Relaxed structures: Im-3m Li(100) on I4/mcm W5Si3(100)

4 cells of Li(100) on 1 of W5Si3(100), with [01-1] along [001]; the film is strained by +0.2% and −2.3% in the plane and +2.1% along its normal. The learned potential PET-MAD placed the film on the substrate, for up to three pairs of terminations. DFT then relaxed up to 6 Å on each side of the interface, with the rest of the substrate held and the rest of the film rigid, and the same atoms of each slab alone.

The interface (28 Li, 18 Si and 30 W atoms), relaxed in r2SCAN+rVV10:
76
Lattice="4.9253 0 0 0 9.5955 0 0 0 38.4" pbc="T T F"
W 0.003 4.175 6.505
W 2.465 5.421 6.504
Si 2.465 2.991 7.149
Si 0.006 6.6 7.147
W 0.003 2.219 8.173
W 2.463 7.379 8.174
Si 1.23 0.002 8.525
Si 3.694 0.003 8.527
W 1.234 4.798 8.891
W 3.696 4.795 8.89
W 2.462 2.121 9.539
W 0.001 7.479 9.534
Si 0.002 3.16 10.483
Si 2.467 6.436 10.484
W 4.923 0.663 10.891
W 2.464 8.934 10.887
W 2.463 4.06 11.485
W 0.002 5.538 11.481
Si 2.463 1.61 12.001
Si 0 7.986 12.001
W 0 2.653 12.885
W 2.463 6.943 12.885
W 1.231 0 13.61
W 3.694 0 13.61
Si 1.231 4.798 13.61
Si 3.694 4.798 13.61
W 2.463 2.653 14.335
W 0 6.943 14.335
Si 0 1.606 15.22
Si 2.463 7.99 15.22
W 4.922 4.058 15.752
W 2.459 5.538 15.752
W 2.464 0.702 16.267
W 0.001 8.893 16.268
Si 2.452 3.171 16.79
Si 4.914 6.424 16.79
W 4.922 2.147 17.688
W 2.459 7.447 17.689
W 1.216 4.801 18.374
W 3.679 4.794 18.374
Si 1.23 0.002 18.498
Si 3.693 9.592 18.498
W 2.466 2.168 19.124
W 0.003 7.426 19.125
Si 0.006 3.165 20.04
Si 2.471 6.429 20.042
Li 4.912 0.743 20.573
Li 2.448 8.851 20.573
W 2.431 4.073 20.865
W 4.896 5.52 20.865
Li 2.334 1.456 22.255
Li 4.792 8.136 22.255
Li 4.57 2.91 22.444
Li 2.103 6.682 22.447
Li 1.5 4.13 23.575
Li 3.958 5.45 23.569
Li 0.72 0.978 24.68
Li 3.182 8.594 24.687
Li 3.427 3.149 25.049
Li 0.956 6.426 25.049
Li 3.271 1.189 26.813
Li 0.809 3.588 26.813
Li 3.271 5.987 26.813
Li 0.809 8.386 26.813
Li 0.806 1.191 28.532
Li 3.269 3.59 28.532
Li 0.806 5.989 28.532
Li 3.269 8.388 28.532
Li 3.267 1.196 30.254
Li 0.805 3.595 30.254
Li 3.267 5.994 30.254
Li 0.805 8.393 30.254
Li 0.801 1.198 32.139
Li 3.264 3.597 32.139
Li 0.801 5.995 32.139
Li 3.264 8.394 32.139

The slab of I4/mcm W5Si3(100) alone (18 Si and 30 W atoms), relaxed in r2SCAN+rVV10:
48
Lattice="4.9253 0 0 0 9.5955 0 0 0 28" pbc="T T F"
W 0.003 4.175 6.896
W 2.465 5.421 6.895
Si 2.465 2.991 7.54
Si 0.006 6.6 7.538
W 0.003 2.219 8.564
W 2.463 7.379 8.565
Si 1.23 0.002 8.916
Si 3.694 0.003 8.918
W 1.234 4.798 9.282
W 3.696 4.795 9.281
W 2.462 2.121 9.93
W 0.001 7.479 9.925
Si 0.002 3.16 10.874
Si 2.467 6.436 10.875
W 4.923 0.663 11.281
W 2.464 8.934 11.278
W 2.463 4.06 11.876
W 0.002 5.538 11.872
Si 2.463 1.61 12.392
Si 0 7.986 12.392
W 0 2.653 13.276
W 2.463 6.943 13.276
W 1.231 0 14.001
W 3.694 0 14.001
Si 1.231 4.798 14.001
Si 3.694 4.798 14.001
W 2.463 2.653 14.726
W 0 6.943 14.726
Si 0 1.607 15.613
Si 2.462 7.988 15.613
W 0 4.053 16.144
W 2.463 5.543 16.144
W 2.463 0.66 16.7
W 0 8.936 16.7
Si 2.463 3.17 17.149
Si 0 6.426 17.148
W 0 2.149 18.091
W 2.463 7.446 18.091
W 1.231 4.798 18.769
W 3.694 4.798 18.769
Si 1.231 0 19.069
Si 3.694 0 19.069
W 2.462 2.189 19.427
W 0 7.406 19.427
Si 0 3.025 20.574
Si 2.463 6.572 20.577
W 2.462 4.098 21.079
W 0 5.497 21.08

The strained slab of Im-3m Li(100) alone (28 Li atoms), relaxed in r2SCAN+rVV10:
28
Lattice="4.9253 0 0 0 9.5955 0 0 0 24" pbc="T T F"
Li 0.706 1.183 6.598
Li 3.169 3.582 6.598
Li 0.706 5.981 6.598
Li 3.169 8.379 6.598
Li 3.171 1.181 8.47
Li 0.708 3.58 8.47
Li 3.171 5.979 8.47
Li 0.708 8.378 8.47
Li 0.71 1.179 10.23
Li 3.173 3.578 10.23
Li 0.71 5.976 10.23
Li 3.173 8.375 10.23
Li 3.174 1.176 12
Li 0.712 3.575 12
Li 3.174 5.974 12
Li 0.712 8.373 12
Li 0.709 1.179 13.72
Li 3.172 3.578 13.72
Li 0.709 5.976 13.72
Li 3.172 8.375 13.72
Li 3.17 1.183 15.441
Li 0.708 3.582 15.441
Li 3.17 5.981 15.441
Li 0.708 8.38 15.441
Li 0.704 1.185 17.326
Li 3.167 3.584 17.326
Li 0.704 5.983 17.326
Li 3.167 8.382 17.326
